Relaxed structures: Fm-3m Rh(110) on P63/mmc BN(0001)

7 cells of Rh(110) on 13 of BN(0001), with [1-11] along [5-4-10]; the film is strained by +0.9% and −2.0% in the plane and +0.8% along its normal. The learned potential PET-MAD placed the film on the substrate, for up to three pairs of terminations. DFT then relaxed up to 6 Å on each side of the interface, with the rest of the substrate held and the rest of the film rigid, and the same atoms of each slab alone.

The strained slab of Fm-3m Rh(110) alone (Rh63), relaxed in r2SCAN+rVV10:
63
Lattice="-1.2511 6.5011 0 -10.0092 -4.3341 0 0 0 24" pbc="T T F"
Rh -9.886 -3.15 6.734
Rh -5.418 -2.222 6.734
Rh -8.814 -0.674 6.734
Rh -4.346 0.255 6.734
Rh -7.741 1.803 6.734
Rh -3.273 2.732 6.734
Rh -2.201 5.208 6.734
Rh -7.652 -2.686 7.963
Rh -6.58 -0.209 7.963
Rh -2.111 0.72 7.963
Rh -9.976 1.339 7.963
Rh -5.507 2.267 7.963
Rh -1.039 3.196 7.963
Rh -4.435 4.744 7.963
Rh -9.886 -3.15 9.307
Rh -5.418 -2.221 9.307
Rh -8.814 -0.673 9.307
Rh -4.346 0.255 9.307
Rh -7.742 1.803 9.307
Rh -3.273 2.732 9.307
Rh -2.201 5.209 9.307
Rh -7.652 -2.685 10.688
Rh -6.58 -0.209 10.688
Rh -2.111 0.72 10.688
Rh -9.976 1.339 10.688
Rh -5.507 2.268 10.688
Rh -1.039 3.197 10.688
Rh -4.435 4.744 10.688
Rh -9.886 -3.15 12.011
Rh -5.418 -2.221 12.011
Rh -8.814 -0.673 12.011
Rh -4.346 0.256 12.011
Rh -7.742 1.804 12.011
Rh -3.273 2.732 12.011
Rh -2.201 5.209 12.011
Rh -7.652 -2.686 13.31
Rh -6.58 -0.209 13.31
Rh -2.111 0.719 13.31
Rh -9.976 1.338 13.31
Rh -5.508 2.267 13.31
Rh -1.039 3.196 13.31
Rh -4.435 4.744 13.31
Rh -9.885 -3.15 14.687
Rh -5.417 -2.221 14.687
Rh -8.813 -0.673 14.687
Rh -4.344 0.256 14.687
Rh -7.74 1.804 14.687
Rh -3.272 2.732 14.687
Rh -2.199 5.209 14.687
Rh -7.652 -2.689 16.052
Rh -6.579 -0.212 16.052
Rh -2.111 0.717 16.052
Rh -9.975 1.336 16.052
Rh -5.507 2.265 16.052
Rh -1.038 3.193 16.052
Rh -4.434 4.741 16.052
Rh -9.884 -3.154 17.268
Rh -5.416 -2.225 17.268
Rh -8.812 -0.677 17.268
Rh -4.343 0.251 17.268
Rh -7.739 1.799 17.268
Rh -3.271 2.728 17.268
Rh -2.199 5.205 17.268
